Relaxed surfaces of SnLiRuRh (F-43m)

Miller indices refer to the conventional cell with roughly a = 6.2 Å. A slab's termination, or an adsorbate's site, needn't be the most stable one. Unless it was free, the lattice is the bulk crystal's, which may come from another functional.

A (311) slab (7 Li, 7 Rh, 7 Ru and 7 Sn atoms), relaxed in r2SCAN+rVV10 with the first 10 atoms held:
28
Lattice="4.34 0 0 -2.17 7.1971 0 0 0 26.9115" pbc="T T F"
Li 2.17 5.889 11.374
Rh 2.17 3.271 11.836
Sn 2.17 0.654 12.299
Ru 0 5.234 12.762
Li 0 2.617 13.224
Rh 0 0 13.687
Sn 2.17 4.58 14.15
Ru 2.17 1.963 14.612
Li 0 6.543 15.075
Rh 0 3.926 15.538
Ru 2.17 3.3 7.318
Li 0 5.311 7.315
Rh 0 2.602 8.079
Sn 0 0.067 8.586
Ru 2.17 4.69 9.053
Li 2.17 1.864 9.512
Rh 0 6.447 9.909
Sn 0 3.873 10.511
Ru 0 1.267 10.893
Sn 0 1.306 16
Ru 2.17 5.906 16.484
Li 2.17 3.277 16.864
Rh 2.17 0.67 17.381
Sn 0 5.293 17.849
Ru 0 2.67 18.283
Li 0 0.042 18.937
Rh 2.17 4.516 19.048
Sn 2.17 2.026 19.594

A (110) slab (7 Li, 7 Rh, 7 Ru and 7 Sn atoms), relaxed in r2SCAN+rVV10:
28
Lattice="4.34 0 0 0 6.1377 0 0 0 27.44" pbc="T T F"
Li 0 3.105 6.907
Sn 0 0.021 7.134
Ru 2.17 1.547 7.329
Rh 2.17 4.6 7.372
Rh 0 1.53 9.343
Ru 0 4.595 9.312
Li 2.17 0.007 9.411
Sn 2.17 3.051 9.464
Li 0 3.067 11.543
Sn 0 6.127 11.518
Ru 2.17 1.505 11.578
Rh 2.17 4.612 11.563
Rh 0 1.515 13.72
Sn 2.17 3.067 13.72
Ru 0 4.618 13.72
Li 2.17 6.127 13.72
Ru 2.17 1.505 15.862
Li 0 3.067 15.897
Rh 2.17 4.612 15.877
Sn 0 6.127 15.922
Li 2.17 0.007 18.029
Sn 2.17 3.051 17.976
Rh 0 1.53 18.097
Ru 0 4.595 18.128
Ru 2.17 1.547 20.111
Rh 2.17 4.6 20.068
Sn 0 0.021 20.306
Li 0 3.105 20.533

A (210) slab (16 Li, 16 Rh, 16 Ru and 16 Sn atoms), relaxed in r2SCAN+rVV10:
64
Lattice="6.1377 0 0 0 13.7243 0 0 0 25.3995" pbc="T T F"
Li 3.044 0.16 7.452
Ru 4.913 2.272 7.533
Rh 1.171 2.249 7.675
Li 0.011 6.883 7.721
Sn 6.076 13.468 7.732
Sn 3.087 6.545 8.05
Ru 1.386 4.588 8.507
Rh 4.814 4.615 8.56
Rh 1.698 11.709 8.693
Ru 4.398 11.692 8.675
Li 3.043 9.434 9.069
Sn 6.116 9.667 9.186
Sn 3.112 2.763 9.467
Ru 1.521 0.639 9.737
Li 6.104 2.731 9.663
Rh 4.62 0.629 9.81
Rh 1.505 7.544 9.912
Ru 4.649 7.535 9.9
Li 3.064 5.422 10.585
Li 6.125 12.334 10.609
Sn 0.03 5.484 10.665
Sn 3.07 12.383 10.79
Ru 1.509 10.284 11.283
Rh 4.624 10.296 11.302
Rh 1.549 3.43 11.464
Ru 4.618 3.446 11.487
Sn 0.016 1.287 11.896
Li 3.081 1.282 11.916
Li 0 8.26 12.022
Sn 3.079 8.283 11.978
Rh 4.568 6.194 12.647
Ru 1.599 6.19 12.66
Ru 4.668 13.024 12.74
Rh 1.499 13.02 12.753
Sn 0.01 10.931 13.421
Li 3.069 10.954 13.377
Li 0.012 4.208 13.484
Sn 3.085 4.203 13.503
Ru 1.549 2.044 13.913
Rh 4.618 2.06 13.935
Rh 1.555 8.918 14.098
Ru 4.578 8.93 14.116
Sn 0.001 6.831 14.61
Sn 3.099 0.006 14.734
Li 6.133 0.068 14.814
Li 3.056 6.88 14.79
Ru 1.58 11.679 15.499
Rh 4.573 11.67 15.487
Rh 1.551 4.86 15.589
Li 3.035 2.759 15.736
Ru 4.59 4.851 15.662
Sn 0.043 2.726 15.933
Sn 3.048 9.547 16.214
Li 6.112 9.78 16.33
Ru 1.329 7.523 16.724
Rh 4.767 7.505 16.706
Rh 1.745 0.874 16.839
Ru 4.455 0.902 16.893
Sn 0.018 12.669 17.349
Rh 4.24 3.24 17.725
Sn 3.007 5.746 17.668
Li 3.08 12.331 17.679
Ru 1.844 3.217 17.867
Li 6.113 5.329 17.947

A (100) slab (5 Li, 5 Rh, 5 Ru and 5 Sn atoms), relaxed in r2SCAN+rVV10 with the first 8 atoms held:
20
Lattice="4.34 0 0 0 4.34 0 0 0 28.2298" pbc="T T F"
Sn 0 0 11.813
Li 2.17 2.17 11.813
Rh 2.17 0 13.348
Ru 0 2.17 13.348
Li 0 0 14.882
Sn 2.17 2.17 14.882
Ru 2.17 0 16.417
Rh 0 2.17 16.417
Rh 1.539 0 7.344
Ru 0.333 2.17 7.266
Sn 2.407 2.17 8.772
Li 4.14 0 8.854
Ru 2.126 0 10.26
Rh 0.142 2.17 10.279
Li 2.171 2.17 17.92
Sn 0 0 17.958
Rh 2.171 0 19.481
Ru 0.002 2.17 19.502
Sn 2.172 2.17 20.905
Li 0 0 21.136
